Relaxed point defects in CdLaYSe4 (Imma)

Each is one defect in a periodic cell, named by the atoms that it adds and removes. Nearby atoms may have rearranged, and its site needn't be the most stable one. Unless it was free, the lattice is the bulk crystal's, which may come from another functional.

One Se vacancy (Cd10La10Se39Y10), relaxed in r2SCAN+rVV10:
69
Lattice="0 0 -11.9229 -12.5359 4.2426 17.8843 4.1786 12.7279 -17.8843" pbc="T T T"
Se 2.069 10.582 -23.758
La 4.125 12.715 -23.784
Y 2.123 10.604 -20.891
Se -0.007 12.583 -20.909
Se 2.081 10.574 -18.029
La -0.038 8.501 -17.922
La 0.093 12.762 -17.922
Se 2.032 6.357 -17.803
Se -4.188 12.873 -14.955
Se -0.027 4.462 -14.919
Y 2.012 6.358 -14.948
Se -0.016 8.401 -14.931
Se -0.01 12.89 -14.923
Cd -0.038 10.635 -13.458
Se 2.069 6.328 -12.067
Se -2.09 6.41 -12.066
Se -6.293 14.88 -12.074
La -4.231 12.726 -11.967
Se -2.143 10.634 -11.822
Cd -0.016 6.373 -10.393
Y -2.087 2.126 -8.966
Se 0.065 4.072 -8.971
Se -4.2 8.636 -8.958
Se -0.024 8.641 -8.982
Y -6.301 10.592 -8.968
Y -2.106 10.631 -8.965
Se -4.224 12.585 -8.967
Cd -4.218 6.367 -7.514
Cd -4.172 14.823 -7.472
Se -2.123 2.11 -6.127
Se -6.34 10.538 -6.097
Se -2.063 10.682 -6.112
La -8.39 12.721 -6.005
La -0.072 4.251 -5.898
Se -6.367 6.36 -5.889
Se -2.129 6.387 -5.877
Se -6.303 14.838 -5.893
Cd -4.202 2.119 -4.468
Cd -4.175 10.609 -4.491
Se -4.182 4.395 -3.036
Y -6.257 6.348 -3.02
Y -2.06 6.382 -3.01
Se -8.374 8.317 -3.013
Se -4.209 8.353 -3.025
Se -8.365 12.812 -3.017
Y -6.327 14.846 -3.035
Se -8.362 16.748 -3
Cd -8.405 10.602 -1.526
Se -6.225 6.303 -0.165
La -4.066 4.212 -0.048
La -4.198 8.481 -0.031
Se -6.212 2.14 0.076
Se -1.955 2.118 0.123
Se -6.294 10.589 0.106
Cd -8.294 6.361 1.494
Cd -8.381 14.841 1.522
Y -6.28 2.13 2.928
Se -4.184 4.112 2.95
Se -8.383 12.571 2.939
Se -8.384 4.109 2.961
Se -8.398 8.605 2.973
Se -6.346 2.169 5.815
La -8.402 4.222 5.924
Cd -11.641 6.37 5.944
La -8.408 8.496 5.935
Se -12.478 4.409 8.912
Se -8.374 4.376 8.901
Y -10.402 6.353 9.151
Se -10.484 6.367 11.888
